Relaxed point defects in As4Se3 (Pnma)

Each is one defect in a periodic cell, named by the atoms that it adds and removes. Nearby atoms may have rearranged, and its site needn't be the most stable one. Unless it was free, the lattice is the bulk crystal's, which may come from another functional.

Al in place of one As atom (AlAs31Se24, charge -2), loosely relaxed in r2SCAN+rVV10:
56
Lattice="-9.4779 -7.9801 0 9.4779 -7.9801 0 0 -7.9801 10.499" pbc="T T T"
As 3.157 -10.099 0.699
As -6.331 -9.851 0.692
Se -3.145 -7.818 0.829
As 0.174 -5.98 0.828
Se -3.156 -4.159 0.831
As 0.293 -13.945 0.969
Se -3.126 -12.184 0.957
Se 6.383 -7.773 0.971
Se 0.812 -9.93 1.139
Se 0.802 -2.034 1.132
As -1.396 -7.229 2.295
As -1.403 -4.74 2.295
As -1.269 -15.207 2.436
As -1.288 -12.697 2.431
As -6.069 -12.71 2.843
As 3.418 -7.228 2.83
As 3.232 -15.182 2.987
As 3.17 -12.724 3.012
Se -3.865 -9.97 4.01
Se 5.639 -9.955 4.009
As -4.483 -13.962 4.288
Se -7.841 -12.178 4.312
Se 1.65 -7.776 4.299
Se 1.406 -15.851 4.426
As 4.755 -13.929 4.454
Se 1.313 -12.185 4.469
As -1.512 -17.822 4.598
As -1.536 -10.086 4.59
As 1.621 -5.992 5.894
Al 1.363 -14.039 6.003
Se 8.03 -11.758 6.044
Se -1.466 -8.175 6.042
As 4.54 -10.22 6.093
As -4.955 -9.729 6.1
Se -1.66 -16.154 6.319
Se -1.681 -11.768 6.298
Se -5.51 -13.969 6.414
Se 3.659 -13.963 6.631
As 6.188 -11.421 7.495
As -3.299 -8.53 7.497
As -3.472 -16.931 7.661
As -3.476 -11.004 7.655
As 1.563 -16.726 8.043
As 1.55 -11.209 8.039
As 1.371 -19.26 8.14
As 1.362 -8.682 8.122
Se -0.904 -13.964 9.219
Se -0.776 -21.94 9.352
As -0.149 -17.849 9.481
As -0.159 -10.083 9.475
Se 3.336 -16.309 9.582
Se 3.319 -11.626 9.58
Se 3.045 -19.92 9.676
Se -6.444 -15.998 9.657
As -3.228 -13.968 9.783
As 6.352 -13.973 9.87

Al in place of one As atom (AlAs31Se24, charge -1, atomic moments summing to 0.5 μB), loosely relaxed in r2SCAN+rVV10:
56
Lattice="-9.4779 -7.9801 0 9.4779 -7.9801 0 0 -7.9801 10.499" pbc="T T T"
As 0.068 -13.781 0.74
Se -3.435 -12.204 0.737
As -6.557 -9.986 0.684
Se -2.911 -7.987 0.663
Se 6.293 -7.837 0.847
As 3.235 -10.05 0.856
Se 0.551 -2.103 0.965
As 0.261 -5.902 1.124
Se -3.229 -4.405 1.097
Se 0.898 -10.005 1.334
As -1.41 -15.088 2.239
As -1.583 -12.596 2.178
As -1.298 -7.433 2.299
As -1.501 -4.96 2.614
As -6.089 -12.652 2.917
As 3.391 -7.172 2.873
As 3.886 -14.902 3.091
As 3.092 -12.545 3.36
Se 2.064 -16.283 3.721
Se -3.891 -9.984 3.985
Se 0.864 -12.683 4.144
Se 6.054 -9.696 4.068
As -4.488 -13.931 4.328
Se 1.636 -7.772 4.335
Se -7.855 -12.128 4.394
As -1.578 -10.061 4.585
As -1.129 -17.541 4.749
As 4.471 -13.613 5.168
Al 1.141 -14.765 5.291
As 1.618 -5.98 5.928
Se -1.565 -8.162 6.043
Se -1.033 -15.518 6.061
As 4.712 -9.998 6.06
As -5.014 -9.838 6.063
Se -1.72 -11.764 6.259
Se -1.177 -19.295 6.395
Se -5.513 -13.957 6.452
Se 2.908 -14.234 6.835
As -3.405 -8.572 7.466
As 6.216 -11.164 7.62
As -3.502 -11.047 7.626
As -3.604 -16.757 7.79
As 1.496 -11.002 7.863
As 1.404 -8.512 8.143
As 1.497 -17.08 8.174
As 1.517 -19.559 8.427
Se -1.062 -21.93 9.156
As -0.266 -9.948 9.265
Se -0.655 -13.737 9.454
Se 3.114 -11.645 9.466
Se 3.243 -16.381 9.612
As -0.12 -18.197 9.705
As 6.098 -14.055 9.724
Se -6.466 -16.005 9.803
As -3.006 -13.99 9.821
Se 3.254 -19.984 9.974

Al in place of one As atom (AlAs31Se24), relaxed in r2SCAN+rVV10:
56
Lattice="-9.4779 -7.9801 0 9.4779 -7.9801 0 0 -7.9801 10.499" pbc="T T T"
As 2.949 -9.822 0.578
As -6.318 -9.974 0.717
Se 6.604 -7.808 0.807
Se -3.163 -12.188 0.889
Se 0.58 -9.74 0.892
Se -3.023 -7.994 0.857
As 0.338 -13.734 1.034
As 0.02 -5.716 1.011
Se -3.613 -4.425 1.023
Se 0.807 -1.949 1.134
As -1.225 -15.13 2.368
As -1.431 -12.658 2.436
As -1.398 -7.221 2.389
As -1.755 -4.761 2.457
As 3.533 -15.15 2.869
As -6.209 -12.671 2.907
As 3.531 -7.165 2.883
As 2.814 -12.769 3.262
Se 5.617 -9.898 3.95
Se -3.782 -9.976 4.112
Se 2.131 -16.524 4.222
Se 1.73 -7.934 4.208
Se 1.35 -4.374 4.249
As -4.598 -13.765 4.447
As 4.867 -13.655 4.404
As -1.532 -17.984 4.503
As -1.477 -10.021 4.735
Se 1.056 -12.973 4.839
As 1.42 -6.184 5.806
Al 2.123 -14.847 5.863
Se -1.481 -16.118 6.01
Se 7.828 -11.751 6.137
As 4.557 -9.815 6.059
As -4.897 -10.084 6.197
Se -1.529 -11.833 6.294
Se -1.579 -8.239 6.33
Se -5.781 -13.901 6.493
Se 4.211 -14.109 6.643
As -3.293 -16.57 7.476
As 6.071 -11.083 7.568
As -3.348 -11.326 7.689
As -3.389 -8.841 7.721
As 1.402 -18.766 7.809
As 1.5 -16.281 8.059
As 1.476 -11.327 8.146
As 1.469 -8.82 8.073
As -0.295 -17.572 9.219
Se -0.608 -21.7 9.368
Se 3.031 -19.472 9.366
Se -1.004 -13.752 9.382
As -0.163 -10.027 9.49
Se -6.263 -16.219 9.559
Se 3.154 -15.863 9.683
Se 3.2 -11.818 9.693
As 6.53 -13.943 9.772
As -3.316 -14.122 9.871

Hf in place of one As atom (As31HfSe24, charge +1), loosely relaxed in r2SCAN+rVV10:
56
Lattice="-9.4779 -7.9801 0 9.4779 -7.9801 0 0 -7.9801 10.499" pbc="T T T"
Se 6.615 -7.686 0.19
As 3.065 -9.785 0.615
As -5.961 -10.2 0.668
As 0.055 -5.831 0.719
Se -3.387 -4.183 0.843
Se -3.219 -7.784 0.934
Se 0.733 -10.293 1.087
Se -2.166 -12.261 1.325
Se 1.223 -2.094 1.316
Hf 0.134 -13.435 2.006
As -1.44 -15.717 2.098
As -1.51 -4.636 2.226
As -1.369 -7.136 2.263
As 3.215 -15.003 2.414
As 3.375 -12.462 2.605
As 3.931 -7.15 3.215
As -2.204 -13.743 3.304
As -5.902 -12.673 3.309
Se 1.219 -15.404 3.728
As 4.738 -13.933 4.047
Se 1.413 -11.982 4.004
Se 5.627 -10.127 3.974
Se -3.504 -9.873 3.981
Se 1.855 -8.013 3.955
Se 1.358 -4.465 4.106
As -1.512 -18.051 4.528
As -1.384 -9.362 4.96
As -4.745 -13.841 5.192
As 1.069 -6.373 5.508
As 1.313 -13.831 5.582
Se -1.58 -16.109 5.932
As -4.9 -10.209 5.864
Se 3.607 -13.983 6.136
As 4.54 -9.965 6.064
Se 7.907 -11.721 6.272
Se -1.261 -11.224 6.442
Se -2.102 -7.71 6.544
Se -6.441 -14.113 6.827
As -3.384 -16.546 7.406
As 5.549 -16.73 7.615
As -3.345 -11.169 7.575
As 6.108 -11.059 7.659
As 1.49 -18.95 7.921
As 1.542 -9.266 8.106
As 1.121 -16.492 8.209
As 1.571 -11.735 8.43
Se -1.139 -13.935 9.169
Se 3.315 -19.384 9.378
As -0.288 -18.117 9.441
Se -6.08 -16.564 9.403
As -1.856 -21.693 9.779
Se 2.727 -15.816 9.824
As -3.423 -14.012 9.81
As 0.039 -10.311 9.782
Se 3.412 -12.177 9.85
Se 0.506 -21.982 10.016

Hf in place of one As atom (As31HfSe24, atomic moments summing to 0.6 μB), loosely relaxed in r2SCAN+rVV10:
56
Lattice="-9.4779 -7.9801 0 9.4779 -7.9801 0 0 -7.9801 10.499" pbc="T T T"
Se 6.586 -7.904 0.131
As 3.14 -9.486 0.538
As -6.129 -9.776 0.696
As 0.183 -5.598 0.689
Se -3.349 -4.144 0.846
Se -2.88 -7.815 0.971
Se 0.837 -9.869 1.076
Se -2.684 -12.422 1.158
Se -8.492 -9.599 1.3
As -6.165 -6.69 1.675
As -1.45 -4.495 2.22
As -1.9 -15.934 2.283
Hf 0.673 -14.736 2.27
As -1.119 -6.961 2.286
As 3.341 -12.378 2.466
As -2.054 -13.687 3.065
As -5.865 -12.736 3.168
As 3.985 -7.217 3.25
As 4.67 -14.075 3.639
Se 1.119 -12.477 3.665
Se -3.502 -9.981 3.894
Se 1.45 -4.457 4.093
Se 5.505 -10.265 4.216
Se 1.968 -8.041 4.165
Se 1.094 -16.175 4.371
As -1.637 -18.163 4.78
As -1.338 -9.495 4.783
As -4.569 -13.762 5.053
As 1.339 -14.106 5.555
As 1.267 -6.28 5.628
Se 3.692 -14.025 5.845
As -4.836 -10.217 5.832
Se -1.722 -16.264 6.237
As 4.417 -10.186 6.3
Se -1.965 -7.75 6.294
Se -1.204 -11.293 6.351
Se 7.833 -11.88 6.453
Se -6.175 -13.909 6.812
As 5.684 -16.657 7.46
As -3.246 -11.111 7.552
As -3.534 -16.755 7.667
As 1.508 -18.787 7.934
As 6.019 -11.278 7.858
As 1.409 -9.118 8.019
As 1.161 -16.318 8.13
As 1.48 -11.547 8.5
Se -1.064 -13.807 9.173
Se -6.279 -16.279 9.329
Se 3.362 -19.163 9.354
As -0.222 -17.882 9.476
Se 2.857 -15.581 9.606
As -0.124 -10.059 9.711
As 7.493 -13.825 9.808
As -3.315 -14.053 9.894
Se 3.283 -11.828 10.032
Se 0.349 -21.999 10.255

Hf in place of one As atom (As31HfSe24, charge -1), relaxed in r2SCAN+rVV10:
56
Lattice="-9.4779 -7.9801 0 9.4779 -7.9801 0 0 -7.9801 10.499" pbc="T T T"
As -6.117 -9.388 0.436
Se -3.254 -3.921 0.558
Se -2.609 -12.26 0.918
As 0.233 -5.433 0.863
Hf 0.88 -14.78 0.952
Se 6.203 -7.804 0.995
As 2.72 -10.161 1.062
Se 0.424 -9.603 1.272
Se -8.343 -9.41 1.34
Se -2.963 -7.408 1.455
As -1.402 -3.96 2.02
As -0.844 -13.057 2.328
As -1.391 -15.46 2.424
As -6.074 -12.859 2.699
As 3.328 -7.377 2.748
As -1.21 -6.355 2.667
As 3.599 -14.919 2.847
As 3.842 -12.448 3.238
Se 1.442 -15.33 3.834
Se -4.453 -10.027 4.023
As -4.485 -14.13 4.123
As -2.064 -10.073 4.134
Se -7.847 -12.302 4.173
Se 5.741 -9.813 4.17
Se 1.613 -7.926 4.29
Se 1.878 -11.763 4.358
As -1.416 -17.645 4.76
As 4.938 -14.026 4.773
As 1.305 -13.672 5.644
Se -1.848 -11.944 5.595
Se -1.78 -8.303 5.735
As 1.649 -6.087 5.811
Se 8.149 -11.66 6.148
As 4.618 -10.178 6.226
Se -5.486 -14.071 6.268
As -5.08 -10.119 6.295
Se -1.708 -16.059 6.535
Se 3.438 -14.229 6.587
As -3.243 -11.362 7.409
As -3.255 -8.877 7.474
As 6.275 -11.469 7.587
As 1.004 -9.08 7.729
As -3.438 -16.983 7.871
As 1.474 -17.318 8.134
As 1.601 -11.382 8.078
As 0.938 -19.732 8.623
As -0.214 -10.308 9.224
Se 8.859 -14.58 9.347
Se -0.882 -14.064 9.384
As -0.431 -17.896 9.598
Se 3.276 -16.855 9.625
Se -6.752 -15.449 9.565
Se 3.61 -11.327 9.565
As 6.566 -14.063 9.872
As -3.199 -14.034 9.977
Se 2.43 -20.309 10.443

Hf in place of one As atom (As31HfSe24, charge -2, atomic moments summing to 0.5 μB), relaxed in r2SCAN+rVV10:
56
Lattice="-9.4779 -7.9801 0 9.4779 -7.9801 0 0 -7.9801 10.499" pbc="T T T"
Se 0.443 -13.964 0.019
Se -2.782 -12.211 0.533
Se 6.691 -7.724 0.538
As -6.297 -10.086 0.579
As 3.178 -9.856 0.579
Se -2.999 -7.799 0.811
Se -2.999 -4.174 0.807
As 0.36 -5.985 0.922
Se 0.848 -9.956 1.134
Se 0.85 -2.012 1.136
As 3.183 -12.771 2.127
As -6.304 -7.168 2.115
As -1.278 -7.23 2.317
As -1.278 -4.738 2.315
As -1.836 -12.683 2.646
As -1.843 -15.229 2.651
Hf 0.642 -13.962 2.662
As -5.805 -12.723 3.007
As 3.674 -7.228 3.009
As 4.614 -13.973 3.696
Se 5.407 -10.117 4.085
Se -4.071 -9.836 4.089
Se -7.728 -12.158 4.27
Se 1.751 -7.793 4.273
Se 0.924 -15.782 4.498
Se 0.935 -12.141 4.5
As -1.734 -17.9 4.575
As -4.359 -13.965 4.623
As -1.732 -10.022 4.577
As 1.549 -5.984 5.839
As 1.425 -13.964 5.976
Se 3.833 -13.972 5.99
Se 7.892 -11.86 6.026
Se -1.593 -8.084 6.032
As 4.415 -10.326 6.218
As -5.062 -9.637 6.224
Se -1.803 -16.261 6.324
Se -1.79 -11.666 6.322
Se -5.689 -13.964 6.636
As 6.11 -16.394 7.561
As 6.113 -11.544 7.553
As -3.546 -17.033 7.721
As -3.538 -10.907 7.721
As 1.383 -19.155 8.072
As 1.316 -16.668 8.07
As 1.316 -11.266 8.075
As 1.378 -8.779 8.068
Se -0.664 -13.969 9.289
Se 3.184 -19.645 9.518
As -0.231 -17.96 9.532
Se -6.301 -16.26 9.514
Se 3.121 -16.045 9.482
Se 3.126 -11.88 9.486
As -0.231 -9.973 9.536
As -3.004 -13.968 9.748
As 7.724 -13.961 9.685
